Relaxed crystal structures

V2OBr2 (P-3m1), relaxed in r2SCAN+rVV10:
{"group": "P-3m1", "cell": {"a": 3.435, "c": 8.584}, "sites": [["O", "1a", 0, 0, 0], ["V", "2d", "1/3", "2/3", 0.1145], ["Br", "2d", "2/3", "1/3", 0.3082]]}

V4S3Br2 (P-3m1), relaxed in r2SCAN+rVV10:
{"group": "P-3m1", "cell": {"a": 3.697, "c": 14.33}, "sites": [["S", "1a", 0, 0, 0], ["V", "2d", "1/3", "2/3", 0.0969], ["S", "2d", "2/3", "1/3", 0.1896], ["V", "2c", 0, 0, 0.2791], ["Br", "2d", "1/3", "2/3", 0.3876]]}

CrVAsBr2 (P-3m1), relaxed in r2SCAN+rVV10:
{"group": "P-3m1", "cell": {"a": 3.664, "c": 18.462}, "sites": [["V", "2c", 0, 0, 0.172], ["Cr", "2c", 0, 0, 0.3277], ["As", "2d", "1/3", "2/3", 0.2544], ["Br", "2d", "2/3", "1/3", 0.0874], ["Br", "2d", "2/3", "1/3", 0.4126]]}

V2SBrCl (P-3m1), relaxed in r2SCAN+rVV10:
{"group": "P-3m1", "cell": {"a": 3.684, "c": 17.242}, "sites": [["Br", "2d", "1/3", "2/3", 0.0941], ["V", "2d", "2/3", "1/3", 0.1848], ["S", "2c", 0, 0, 0.259], ["V", "2d", "1/3", "2/3", 0.3341], ["Cl", "2d", "2/3", "1/3", 0.4133]]}

V2SI2 (P-3m1), relaxed in r2SCAN+rVV10:
{"group": "P-3m1", "cell": {"a": 3.862, "c": 9.435}, "sites": [["S", "1a", 0, 0, 0], ["V", "2d", "1/3", "2/3", 0.126], ["I", "2d", "2/3", "1/3", 0.3111]]}

V2SIBr (P2/m), relaxed in r2SCAN+rVV10:
{"group": "P2/m", "cell": {"a": 6.545, "b": 3.8, "c": 9.237, "beta": 92.65}, "sites": [["S", "1a", 0, 0, 0], ["S", "1e", 0.5, 0.5, 0], ["V", "2m", 0.3453, 0, 0.1321], ["V", "2n", 0.8397, 0.5, 0.1328], ["Br", "2m", 0.6864, 0, 0.2976], ["I", "2n", 0.19, 0.5, 0.3254]]}

V2SeBr2 (P-3m1), relaxed in r2SCAN+rVV10:
{"group": "P-3m1", "cell": {"a": 3.732, "c": 9.349}, "sites": [["Se", "1a", 0, 0, 0], ["V", "2d", "1/3", "2/3", 0.1658], ["Br", "2d", "2/3", "1/3", 0.3272]]}

CdV2SBr4 (P-3m1), relaxed in r2SCAN+rVV10:
{"group": "P-3m1", "cell": {"a": 3.799, "c": 15.252}, "sites": [["S", "1a", 0, 0, 0], ["V", "2d", "1/3", "2/3", 0.0814], ["Br", "2d", "2/3", "1/3", 0.1808], ["Br", "2d", "1/3", "2/3", 0.3913], ["Cd", "1b", 0, 0, 0.5]]}

VOBr2 (Imm2), relaxed in r2SCAN+rVV10:
{"group": "Imm2", "cell": {"a": 3.566, "b": 12.712, "c": 3.731}, "sites": [["V", "2a", 0, 0, 0], ["O", "2a", 0, 0, 0.4358], ["Br", "4d", 0, 0.6395, 0.4239]]}
